Relaxed structures from a DFT study of interstitial H near the interface of nitrided SiO2 on the polar faces of 4H-SiC

They can include metastable forms and reference structures, such as a clean host or a free molecule. Learned potentials proposed many of the starting structures, and made any amorphous part.

A periodic cell (C83H4N13O62Si122, net moment 1 μB), relaxed in r2SCAN:
284
Lattice="11.0972 0 0 -0.4268 11.089 0 -0.4669 -0.38 26.8402" pbc="T T T"
C 7.974 0.706 0.555
C 2.024 2.059 0.708
C 3.27 7.288 0.722
C 0.17 7.949 0.682
C 10.123 2.937 0.805
N 4.997 1.384 0.931
C 1.202 5.063 0.869
N 8.36 8.798 0.893
N 5.388 9.575 0.885
N 2.437 10.251 0.945
N 10.534 10.974 0.906
N 7.092 3.606 0.999
N 4.185 4.299 0.959
N 9.22 5.825 0.993
C 6.297 6.59 0.99
Si 9.718 1.136 1.32
Si 5.001 7.871 1.323
Si 1.975 8.553 1.331
Si 10.028 9.296 1.309
Si 7.086 10.015 1.267
Si 1.568 0.328 1.369
Si 6.671 1.909 1.366
Si 3.753 2.6 1.361
Si 0.758 3.333 1.427
Si 8.764 4.13 1.443
Si 5.842 4.809 1.401
Si 2.933 5.519 1.438
Si 8.024 7.092 1.412
Si 4.126 10.766 1.374
Si -0.179 6.251 1.464
C 9.671 1.138 3.222
C 4.96 7.799 3.241
C 1.971 8.505 3.233
C 10.111 9.247 3.22
C 7.115 10.035 3.195
C 1.567 0.386 3.256
C 6.698 1.86 3.255
C 3.701 2.602 3.259
C 0.737 3.339 3.295
C 8.823 4.094 3.307
C 5.842 4.835 3.296
C 2.87 5.568 3.303
C -0.135 6.293 3.316
C 7.977 7.068 3.295
C 4.125 10.744 3.26
Si 6.262 0.146 3.888
Si 3.275 0.882 3.897
Si 0.288 1.611 3.89
Si 8.395 2.359 3.897
Si 5.416 3.102 3.9
Si 2.443 3.835 3.918
Si 10.538 4.566 3.926
Si 7.542 5.336 3.923
Si 4.572 6.071 3.912
Si 1.577 6.792 3.91
Si 9.681 7.546 3.916
Si 6.683 8.304 3.873
Si 3.685 9.022 3.884
Si 0.707 9.747 3.88
Si 8.823 10.493 3.855
C 6.264 0.143 5.789
C 3.279 0.883 5.792
C 0.29 1.614 5.782
C 8.402 2.357 5.789
C 5.422 3.1 5.792
C 2.438 3.84 5.802
C 10.54 4.576 5.806
C 7.547 5.331 5.806
C 4.57 6.069 5.801
C 1.577 6.798 5.801
C 9.681 7.544 5.801
C 6.685 8.289 5.78
C 3.694 9.015 5.788
C 0.715 9.744 5.778
C 8.825 10.486 5.761
Si 1.571 0.378 6.402
Si 9.68 1.117 6.398
Si 6.697 1.867 6.419
Si 3.719 2.608 6.415
Si 0.727 3.342 6.412
Si 8.824 4.091 6.409
Si 5.843 4.83 6.424
Si 2.866 5.57 6.418
Si -0.136 6.31 6.416
Si 7.97 7.056 6.422
Si 4.982 7.791 6.421
Si 1.994 8.521 6.428
Si 10.107 9.265 6.416
Si 7.118 10.005 6.412
Si 4.129 10.739 6.42
C 1.577 0.372 8.283
C 9.683 1.112 8.278
C 6.699 1.87 8.31
C 3.726 2.611 8.294
C 0.729 3.344 8.293
C 8.821 4.096 8.284
C 5.842 4.828 8.314
C 2.87 5.569 8.298
C -0.14 6.315 8.293
C 7.974 7.052 8.316
C 4.985 7.785 8.314
C 1.996 8.518 8.326
C 10.112 9.268 8.311
C 7.12 10.002 8.307
C 4.132 10.736 8.316
Si -0.124 -0.098 8.938
Si 7.98 0.636 8.938
Si 4.991 1.375 8.943
Si 2.028 2.087 8.891
Si 10.087 2.845 8.872
Si 7.125 3.6 8.939
Si 1.157 5.102 8.895
Si 9.261 5.812 8.937
Si 6.266 6.554 8.948
Si 8.405 8.779 8.944
Si 5.414 9.502 8.95
Si 4.138 4.335 8.95
Si 3.281 7.286 8.959
Si 0.284 8.029 8.957
Si 2.422 10.243 8.957
C 10.082 2.843 10.723
C -0.114 -0.09 10.845
C 7.984 0.64 10.837
C 4.989 1.374 10.838
C 2.04 2.076 10.753
C 7.134 3.604 10.835
C 1.161 5.113 10.757
C 9.267 5.808 10.841
C 6.272 6.552 10.845
C 8.411 8.786 10.84
C 4.143 4.336 10.86
C 3.276 7.278 10.867
C 0.275 8.025 10.866
C 5.411 9.491 10.851
C 2.419 10.237 10.869
Si 0.728 3.341 11.159
Si 9.705 1.151 11.445
Si 6.697 1.88 11.447
Si 8.862 4.071 11.445
Si 7.987 7.055 11.445
Si 1.585 0.402 11.506
Si 3.701 2.608 11.466
Si 5.862 4.829 11.484
Si 2.841 5.548 11.493
Si -0.125 6.283 11.495
Si 4.983 7.758 11.498
Si 1.981 8.504 11.492
Si 10.115 9.288 11.484
Si 7.117 10.006 11.461
Si 4.137 10.734 11.465
C 0.732 3.335 12.885
C 9.723 1.177 13.346
C 6.683 1.89 13.317
C 7.998 7.065 13.312
C 7.111 10.014 13.35
C 3.687 2.618 13.376
C 8.9 4.056 13.367
C 5.904 4.838 13.402
C 2.824 5.51 13.431
C 4.968 7.729 13.421
C 1.969 8.495 13.376
C 10.112 9.32 13.396
C 4.137 10.72 13.354
C 1.59 0.424 13.497
C -0.128 6.26 13.451
Si 0.357 1.845 13.909
Si 8.404 2.365 13.937
Si 2.212 3.743 13.897
Si -0.375 4.39 13.911
Si 7.663 5.338 13.935
Si 3.686 8.992 13.931
Si 6.256 0.164 13.95
Si 3.331 0.894 14.005
Si 5.421 3.133 13.994
Si 9.678 7.592 13.967
Si 6.698 8.27 13.98
Si 8.804 10.56 13.958
Si 4.549 5.968 14.06
Si 1.57 6.743 14.084
Si 0.72 9.752 14.077
C 0.736 3.308 15.206
H 6.709 8.262 15.462
O 3.633 0.969 15.63
O 8.385 2.196 15.579
O 7.961 5.46 15.55
O 3.498 8.956 15.556
O 8.554 10.744 15.596
N 6.302 0.408 15.696
O 4.541 5.679 15.702
N 9.515 7.787 15.681
N 5.375 3.103 15.757
N 0.748 9.44 15.828
N 1.646 6.809 15.861
Si 7.921 0.759 16.209
Si 5.054 1.459 16.288
H 0.721 3.282 16.296
Si 2.148 8.451 16.3
Si 8.996 6.331 16.441
Si 5.006 4.494 16.735
O 10.368 5.457 16.714
Si -0.606 8.785 16.709
Si 0.632 6.264 17.173
O 6.115 5.185 17.71
O 0.053 7.691 17.729
O 7.912 0.876 17.79
O 3.918 3.919 17.836
O 8.221 6.788 17.756
O 2.623 8.438 17.825
O 9.787 9.7 17.842
O 4.889 1.488 17.9
Si 6.872 6.356 18.52
O 1.215 5.665 18.587
Si 4.005 2.571 18.747
O 5.962 7.684 18.713
O 0.289 0.658 18.876
O 2.521 1.998 19.018
Si 10.024 10.466 19.241
Si 7.632 0.387 19.297
O 6.03 10.351 19.345
Si 2.491 8.862 19.362
O 2.092 10.428 19.382
Si 1.735 0.738 19.61
O 9.007 -0.263 19.798
Si 5.55 8.846 19.767
O 7.439 5.797 19.92
O 10.165 6.174 20.009
Si 0.703 6.383 19.992
O 3.96 8.778 20.023
O 1.444 7.846 20.08
O 7.439 1.731 20.172
O 4.708 2.761 20.177
O -0.372 9.792 20.581
Si 8.835 5.524 20.692
O 8.903 3.905 20.895
O 1.442 0.828 21.216
O 6.263 8.467 21.166
Si 7.915 2.709 21.382
O 1.171 5.692 21.384
Si 5.117 2.517 21.714
Si 0.22 10.638 21.86
O 6.515 3.315 21.97
O 5.448 0.98 22.137
O 8.694 6.24 22.125
O 7.572 10.514 22.154
O 8.701 1.874 22.533
Si 6.663 9.24 22.512
O 3.855 2.936 22.619
O 10.531 0.019 22.796
O 1.258 9.845 22.826
Si 8.986 0.355 23.024
Si 1.279 5.753 22.99
O 6.329 5.903 23.276
Si 7.759 6.667 23.34
O 5.361 9.754 23.316
O 1.716 4.271 23.441
O 7.526 8.25 23.421
Si 5.293 0.185 23.544
O 2.413 6.802 23.482
O -0.096 6.144 23.746
O 3.731 0.164 23.868
Si 3.083 3.555 23.886
Si 2.064 10.28 24.176
O 4.126 4.637 24.461
Si 5.34 5.68 24.541
O 8.622 0.016 24.583
O 8.541 6.349 24.724
O 6.135 0.863 24.773
O 4.67 7.144 24.831
Si 3.067 7.421 24.823
O 2.665 8.975 24.901
O 2.606 2.489 25.006
Si 10.088 6.017 25.077
O 1.537 0.061 25.151
O -0.076 2.085 25.21
O 8.258 2.367 25.358
Si 7.589 0.864 25.523
O 10.004 4.434 25.456
Si 1.415 1.598 25.672
O 6.283 5.045 25.691
H 7.217 5.297 25.655
Si 9.736 2.877 25.826
O 2.502 6.668 26.15
O -0.404 7.152 26.104
H 0.79 4.69 26.62

A periodic cell (C83H4N13O62Si122, net moment 1 μB), relaxed in r2SCAN:
284
Lattice="11.0972 0 0 -0.4268 11.089 0 -0.4669 -0.38 26.8402" pbc="T T T"
C 8.009 0.731 0.511
C 2.017 2.063 0.713
C 3.288 7.282 0.697
C 0.232 7.94 0.695
C 10.129 2.937 0.791
C 6.342 6.501 0.758
N 8.411 8.741 0.813
N 5.357 9.537 0.829
N 4.973 1.401 0.898
C 1.216 5.053 0.863
N 2.451 10.253 0.945
N 10.555 10.964 0.893
N 7.087 3.59 0.977
N 4.186 4.291 0.972
N 9.257 5.795 1.01
Si 9.731 1.135 1.292
Si 5.024 7.839 1.277
Si 2.014 8.556 1.336
Si 10.12 9.297 1.323
Si 6.915 10.207 1.333
Si 1.59 0.326 1.361
Si 6.658 1.848 1.368
Si 3.746 2.598 1.355
Si 0.759 3.329 1.427
Si 8.765 4.103 1.434
Si 5.841 4.758 1.434
Si 2.943 5.516 1.428
Si 8.043 6.99 1.437
Si 4.16 10.78 1.373
Si -0.151 6.238 1.47
C 1.575 0.38 3.25
C 9.681 1.129 3.204
C 4.994 7.774 3.196
C 1.993 8.495 3.231
C 10.116 9.232 3.206
C 7.141 10.012 3.2
C 6.709 1.867 3.257
C 3.71 2.594 3.257
C 0.744 3.333 3.292
C 8.832 4.082 3.3
C 5.852 4.83 3.3
C 2.88 5.565 3.295
C -0.119 6.285 3.319
C 7.983 7.056 3.281
C 4.135 10.734 3.256
Si 6.273 0.146 3.85
Si 8.837 10.486 3.848
Si 3.286 0.871 3.893
Si 0.297 1.604 3.882
Si 8.402 2.351 3.892
Si 5.426 3.092 3.902
Si 2.453 3.828 3.913
Si 10.546 4.557 3.923
Si 7.553 5.315 3.922
Si 4.582 6.064 3.903
Si 1.593 6.786 3.909
Si 9.692 7.532 3.91
Si 6.699 8.293 3.863
Si 3.71 9.011 3.865
Si 0.728 9.741 3.871
C 6.275 0.137 5.773
C 3.289 0.875 5.788
C 0.299 1.607 5.776
C 8.413 2.349 5.785
C 5.429 3.095 5.791
C 2.446 3.835 5.797
C 10.548 4.569 5.802
C 7.557 5.324 5.801
C 4.579 6.064 5.792
C 1.587 6.791 5.799
C 9.688 7.537 5.792
C 6.694 8.281 5.769
C 3.711 9.004 5.773
C 0.724 9.736 5.769
C 8.837 10.481 5.753
Si 1.581 0.372 6.396
Si 9.69 1.111 6.394
Si 6.705 1.856 6.411
Si 3.726 2.601 6.412
Si 0.735 3.335 6.407
Si 8.833 4.082 6.406
Si 5.85 4.824 6.42
Si 2.875 5.563 6.415
Si -0.127 6.303 6.411
Si 7.977 7.05 6.417
Si 4.993 7.784 6.417
Si 2.008 8.514 6.419
Si 10.116 9.26 6.41
Si 7.125 10.002 6.401
Si 4.144 10.731 6.407
C 1.584 0.366 8.278
C 9.69 1.106 8.275
C 6.706 1.864 8.305
C 3.732 2.605 8.292
C 0.736 3.338 8.29
C 8.827 4.09 8.28
C 5.848 4.824 8.31
C 2.878 5.564 8.295
C -0.133 6.31 8.288
C 7.981 7.046 8.311
C 4.993 7.78 8.31
C 2.005 8.514 8.319
C 10.119 9.262 8.305
C 7.127 9.996 8.299
C 4.139 10.729 8.309
Si -0.116 -0.103 8.934
Si 7.986 0.631 8.933
Si 4.997 1.368 8.938
Si 2.034 2.081 8.889
Si 10.094 2.84 8.868
Si 7.131 3.594 8.935
Si 4.144 4.329 8.948
Si 1.164 5.097 8.892
Si 9.268 5.807 8.933
Si 6.272 6.549 8.944
Si 8.411 8.775 8.939
Si 5.42 9.498 8.945
Si 3.288 7.282 8.956
Si 0.292 8.024 8.951
Si 2.431 10.238 8.953
C 10.087 2.839 10.719
C -0.108 -0.094 10.842
C 7.989 0.636 10.833
C 4.993 1.369 10.836
C 2.045 2.072 10.752
C 7.138 3.601 10.832
C 1.166 5.11 10.755
C 9.272 5.805 10.837
C 6.276 6.549 10.842
C 8.415 8.783 10.835
C 5.414 9.488 10.848
C 4.147 4.332 10.859
C 3.28 7.274 10.865
C 0.28 8.021 10.862
C 2.424 10.233 10.867
Si 0.733 3.338 11.158
Si 9.71 1.147 11.44
Si 6.7 1.876 11.445
Si 8.866 4.067 11.442
Si 7.99 7.052 11.441
Si 1.59 0.398 11.505
Si 3.705 2.603 11.466
Si 5.866 4.826 11.482
Si 2.846 5.544 11.494
Si -0.12 6.28 11.492
Si 4.987 7.756 11.496
Si 1.985 8.5 11.492
Si 10.119 9.284 11.479
Si 7.12 10.003 11.458
Si 4.141 10.73 11.466
C 0.736 3.333 12.883
C 9.727 1.175 13.341
C 6.685 1.888 13.316
C 7.999 7.063 13.308
C 7.111 10.014 13.347
C 3.69 2.615 13.378
C 8.902 4.055 13.364
C 5.906 4.837 13.399
C 2.827 5.508 13.435
C 4.969 7.728 13.42
C 1.969 8.491 13.379
C 10.114 9.317 13.391
C 4.138 10.717 13.358
C 1.593 0.421 13.5
C -0.127 6.258 13.45
Si 0.359 1.843 13.907
Si 8.408 2.363 13.932
Si 2.215 3.741 13.898
Si -0.373 4.387 13.909
Si 7.664 5.336 13.932
Si 3.685 8.989 13.936
Si 6.256 0.165 13.953
Si 3.335 0.893 14.015
Si 5.424 3.133 13.995
Si 9.678 7.588 13.964
Si 6.7 8.268 13.978
Si 8.806 10.558 13.951
Si 4.554 5.969 14.061
Si 1.569 6.739 14.09
Si 0.718 9.75 14.077
C 0.736 3.305 15.205
O 7.955 5.459 15.549
H 6.712 8.261 15.46
O 3.641 0.976 15.642
O 8.391 2.196 15.574
O 3.489 8.952 15.561
O 8.557 10.742 15.589
N 6.303 0.415 15.699
O 4.558 5.691 15.704
N 9.507 7.783 15.678
N 5.38 3.111 15.759
N 0.736 9.439 15.829
N 1.637 6.807 15.872
Si 7.926 0.758 16.201
Si 5.061 1.472 16.302
H 0.721 3.279 16.294
Si 2.136 8.45 16.303
Si 8.992 6.327 16.44
Si 5.018 4.505 16.738
O 10.364 5.453 16.711
Si -0.622 8.785 16.708
Si 0.616 6.267 17.186
O 6.13 5.179 17.724
O 0.033 7.695 17.735
O 7.92 0.871 17.781
O 3.919 3.943 17.837
O 8.234 6.775 17.766
O 2.595 8.441 17.831
O 9.754 9.696 17.838
O 4.911 1.528 17.921
Si 6.883 6.355 18.533
O 1.167 5.667 18.614
O 5.968 7.684 18.699
O 0.297 0.652 18.821
Si 4.002 2.604 18.759
O 2.52 2.003 18.977
Si 10.017 10.481 19.222
Si 7.63 0.397 19.288
O 6.043 10.346 19.346
Si 2.478 8.866 19.37
O 2.092 10.435 19.395
Si 1.73 0.751 19.576
O 9.018 -0.214 19.805
Si 5.546 8.841 19.753
O 7.441 5.82 19.947
Si 0.691 6.387 20.03
O 3.957 8.78 20.004
O 7.413 1.753 20.139
O 10.149 6.229 20.125
O 1.441 7.846 20.102
O 4.632 2.829 20.223
O -0.37 9.814 20.56
Si 8.813 5.536 20.76
O 8.934 3.909 20.882
O 1.41 0.878 21.174
O 6.231 8.442 21.158
Si 7.923 2.722 21.346
O 1.201 5.658 21.392
Si 5.131 2.63 21.743
Si 0.214 10.679 21.829
O 6.553 3.395 21.913
O 5.438 1.084 22.146
O 8.582 6.168 22.224
O 7.595 10.426 22.158
O 8.658 1.839 22.493
Si 6.6 9.215 22.511
O 10.526 0.037 22.776
O 3.99 3.133 22.756
O 1.272 9.914 22.793
Si 8.972 0.331 22.996
Si 1.303 5.794 22.995
O 5.305 9.824 23.253
O 2.349 6.94 23.44
Si 5.28 0.257 23.53
Si 7.735 6.627 23.497
O 7.324 8.179 23.48
O 1.844 4.391 23.558
O 6.415 5.707 23.673
O -0.094 6.138 23.727
O 3.719 0.246 23.866
Si 3.192 3.669 24.046
Si 2.042 10.37 24.154
O 8.62 0.02 24.564
O 4.595 7.318 24.679
O 6.146 0.891 24.765
O 4.216 4.679 24.792
Si 5.306 5.866 24.829
O 8.649 6.58 24.819
Si 2.999 7.536 24.788
O 2.587 9.073 24.925
O 1.503 0.14 25.116
O 2.65 2.541 25.069
Si 10.139 6.062 25.091
O -0.049 2.176 25.199
O 8.275 2.394 25.323
Si 7.608 0.895 25.501
O 9.978 4.485 25.454
Si 1.424 1.66 25.679
Si 9.738 2.923 25.815
O 2.529 6.711 26.114
O -0.287 7.162 26.118
O 6.154 5.897 26.202
H 0.795 4.681 26.613
H 7.933 8.3 26.626

A periodic cell (C83H4N13O62Si122, net moment 1 μB), relaxed in r2SCAN:
284
Lattice="11.0972 0 0 -0.4268 11.089 0 -0.4669 -0.38 26.8402" pbc="T T T"
C 7.995 0.713 0.552
C 2.025 2.062 0.714
C 6.354 6.494 0.746
C 3.27 7.283 0.679
C 0.209 7.952 0.677
C 10.131 2.942 0.799
N 5.001 1.402 0.927
C 1.214 5.059 0.862
N 8.372 8.796 0.889
N 5.421 9.646 0.941
N 2.454 10.262 0.944
N 10.545 10.977 0.899
N 7.098 3.608 0.969
N 4.191 4.293 0.97
N 9.255 5.829 1.001
Si 5.032 7.858 1.212
Si 9.734 1.144 1.313
Si 1.996 8.556 1.322
Si 10.048 9.293 1.291
Si 7.131 10.039 1.281
Si 1.576 0.331 1.365
Si 6.683 1.91 1.354
Si 3.753 2.604 1.363
Si 0.763 3.336 1.425
Si 8.778 4.141 1.428
Si 5.844 4.776 1.432
Si 2.941 5.521 1.422
Si 8.05 7.077 1.399
Si 4.125 10.802 1.384
Si -0.155 6.254 1.462
C 9.686 1.14 3.216
C 6.71 1.863 3.244
C 4.997 7.783 3.175
C 1.995 8.503 3.22
C 10.129 9.244 3.207
C 7.137 10.039 3.198
C 1.578 0.385 3.253
C 3.71 2.6 3.26
C 0.746 3.34 3.292
C 8.832 4.094 3.296
C 5.856 4.834 3.297
C 2.883 5.572 3.289
C -0.118 6.293 3.313
C 7.981 7.062 3.272
C 4.139 10.748 3.262
Si 6.278 0.149 3.883
Si 3.284 0.881 3.899
Si 0.301 1.612 3.887
Si 8.408 2.359 3.889
Si 5.425 3.098 3.898
Si 2.454 3.838 3.912
Si 10.548 4.567 3.92
Si 7.557 5.334 3.917
Si 4.586 6.077 3.893
Si 1.593 6.794 3.903
Si 9.691 7.543 3.901
Si 6.696 8.301 3.851
Si 3.715 9.009 3.853
Si 0.725 9.743 3.871
Si 8.845 10.493 3.852
C 6.277 0.143 5.783
C 3.29 0.88 5.79
C 0.301 1.613 5.778
C 8.413 2.356 5.783
C 5.432 3.099 5.787
C 2.448 3.841 5.795
C 10.549 4.574 5.799
C 7.558 5.329 5.798
C 4.582 6.07 5.785
C 1.588 6.796 5.794
C 9.689 7.542 5.788
C 6.696 8.287 5.764
C 3.713 9.009 5.766
C 0.729 9.741 5.77
C 8.84 10.485 5.756
Si 1.581 0.375 6.397
Si 9.691 1.115 6.393
Si 6.707 1.865 6.415
Si 3.728 2.607 6.41
Si 0.737 3.341 6.406
Si 8.834 4.089 6.404
Si 5.852 4.83 6.416
Si 2.878 5.57 6.41
Si -0.127 6.309 6.406
Si 7.979 7.055 6.413
Si 4.996 7.789 6.411
Si 2.01 8.518 6.416
Si 10.12 9.262 6.408
Si 7.13 10.002 6.402
Si 4.142 10.733 6.409
C 1.585 0.369 8.278
C 9.691 1.109 8.273
C 6.707 1.867 8.305
C 3.733 2.608 8.289
C 0.737 3.341 8.288
C 8.828 4.093 8.277
C 5.849 4.826 8.306
C 2.879 5.567 8.291
C -0.132 6.313 8.285
C 7.982 7.049 8.308
C 4.994 7.782 8.305
C 2.007 8.516 8.317
C 10.121 9.264 8.303
C 7.128 9.998 8.298
C 4.14 10.731 8.307
Si -0.116 -0.101 8.933
Si 7.987 0.633 8.932
Si 4.998 1.37 8.937
Si 2.035 2.083 8.887
Si 10.094 2.843 8.867
Si 7.132 3.598 8.934
Si 4.145 4.332 8.945
Si 1.165 5.1 8.889
Si 9.269 5.809 8.93
Si 6.273 6.551 8.941
Si 0.294 8.026 8.949
Si 8.413 8.776 8.937
Si 5.421 9.499 8.943
Si 3.29 7.284 8.953
Si 2.431 10.239 8.952
C 2.045 2.072 10.749
C 10.087 2.84 10.717
C -0.109 -0.094 10.84
C 7.989 0.637 10.831
C 4.993 1.369 10.834
C 7.138 3.601 10.83
C 1.166 5.11 10.751
C 9.272 5.805 10.834
C 6.276 6.549 10.839
C 8.416 8.782 10.833
C 5.415 9.488 10.845
C 4.147 4.332 10.855
C 3.28 7.274 10.862
C 0.281 8.021 10.859
C 2.424 10.233 10.865
Si 0.732 3.338 11.155
Si 9.71 1.147 11.439
Si 6.7 1.876 11.443
Si 8.866 4.068 11.441
Si 7.99 7.051 11.439
Si 1.59 0.398 11.503
Si 3.705 2.603 11.463
Si 5.865 4.825 11.479
Si 2.845 5.544 11.49
Si -0.121 6.28 11.489
Si 4.987 7.755 11.494
Si 1.985 8.499 11.489
Si 10.119 9.284 11.478
Si 7.121 10.002 11.456
Si 4.141 10.729 11.463
C 0.734 3.331 12.88
C 9.726 1.173 13.339
C 6.685 1.886 13.313
C 7.998 7.06 13.305
C 7.112 10.011 13.344
C 3.689 2.613 13.374
C 8.901 4.053 13.363
C 5.903 4.834 13.396
C 2.825 5.506 13.429
C -0.129 6.256 13.446
C 4.968 7.725 13.419
C 1.968 8.488 13.375
C 10.113 9.314 13.389
C 4.137 10.714 13.355
C 1.592 0.418 13.497
Si 6.256 0.161 13.949
Si 0.359 1.841 13.905
Si 8.406 2.36 13.933
Si 2.214 3.739 13.895
Si -0.374 4.386 13.907
Si 7.66 5.334 13.929
Si 3.684 8.986 13.934
Si 8.806 10.555 13.949
Si 3.334 0.889 14.009
Si 5.423 3.129 13.992
Si 9.676 7.586 13.962
Si 6.699 8.266 13.976
Si 4.551 5.964 14.059
Si 1.567 6.735 14.084
Si 0.718 9.746 14.076
C 0.736 3.303 15.202
O 7.944 5.458 15.545
H 6.711 8.26 15.457
O 3.638 0.968 15.635
O 8.389 2.189 15.574
O 3.488 8.944 15.56
O 8.558 10.736 15.587
N 6.303 0.406 15.694
O 4.548 5.677 15.701
N 9.502 7.781 15.676
N 5.377 3.101 15.755
N 0.737 9.43 15.827
N 1.632 6.797 15.864
Si 7.925 0.75 16.201
Si 5.059 1.461 16.296
H 0.722 3.277 16.291
Si 2.134 8.438 16.3
Si 8.982 6.324 16.437
Si 5.008 4.491 16.736
O 10.354 5.446 16.698
Si -0.622 8.778 16.707
Si 0.609 6.254 17.175
O 6.12 5.165 17.717
O 0.03 7.681 17.729
O 7.92 0.851 17.781
O 3.912 3.921 17.833
O 8.222 6.77 17.763
O 2.594 8.414 17.828
O 9.762 9.689 17.841
O 4.907 1.507 17.912
Si 6.872 6.339 18.53
O 1.158 5.644 18.598
O 5.952 7.664 18.701
Si 3.995 2.578 18.753
O 0.273 0.648 18.851
O 2.515 1.976 18.977
Si 10.007 10.461 19.236
Si 7.619 0.37 19.285
O 6.022 10.329 19.335
Si 2.463 8.839 19.366
O 2.064 10.406 19.379
Si 1.72 0.729 19.584
O 8.996 -0.262 19.808
Si 5.529 8.825 19.752
O 7.431 5.789 19.937
Si 0.676 6.355 20.017
O 3.94 8.764 20.006
O 7.411 1.722 20.142
O 10.135 6.198 20.104
O 1.428 7.814 20.097
O 4.635 2.792 20.212
O -0.378 9.795 20.573
Si 8.802 5.507 20.753
O 8.923 3.88 20.886
O 1.423 0.847 21.187
O 6.217 8.43 21.153
Si 7.916 2.69 21.351
O 1.175 5.613 21.376
Si 5.124 2.591 21.735
Si 0.212 10.655 21.842
O 6.542 3.361 21.913
O 5.439 1.049 22.15
O 8.578 6.149 22.211
O 7.602 10.38 22.183
O 8.644 1.805 22.501
Si 6.592 9.175 22.52
O 3.962 3.085 22.729
O 10.527 0.023 22.788
O 1.266 9.885 22.808
Si 8.97 0.3 23.012
Si 1.267 5.757 22.979
O 5.302 9.794 23.265
O 2.271 6.939 23.416
Si 5.278 0.226 23.535
Si 7.73 6.576 23.497
O 7.287 8.115 23.478
O 1.843 4.371 23.551
O 6.437 5.616 23.666
O -0.128 6.081 23.715
O 3.716 0.222 23.87
Si 3.18 3.623 24.026
Si 2.047 10.337 24.163
O 4.565 7.213 24.506
O 8.621 -0.005 24.582
Si 2.986 7.489 24.745
O 6.138 0.858 24.778
O 4.226 4.596 24.784
Si 5.305 5.791 24.795
O 8.636 6.523 24.815
O 2.623 9.039 24.92
O 1.51 0.097 25.139
O 2.631 2.5 25.05
Si 10.124 6.033 25.094
O -0.064 2.128 25.206
O 8.267 2.359 25.345
Si 7.6 0.859 25.515
O 9.983 4.452 25.464
Si 1.415 1.625 25.679
Si 9.733 2.896 25.82
O 2.553 6.679 26.094
O -0.279 7.134 26.107
O 6.115 5.867 26.187
H 4.798 7.957 26.431
H 0.794 4.682 26.612
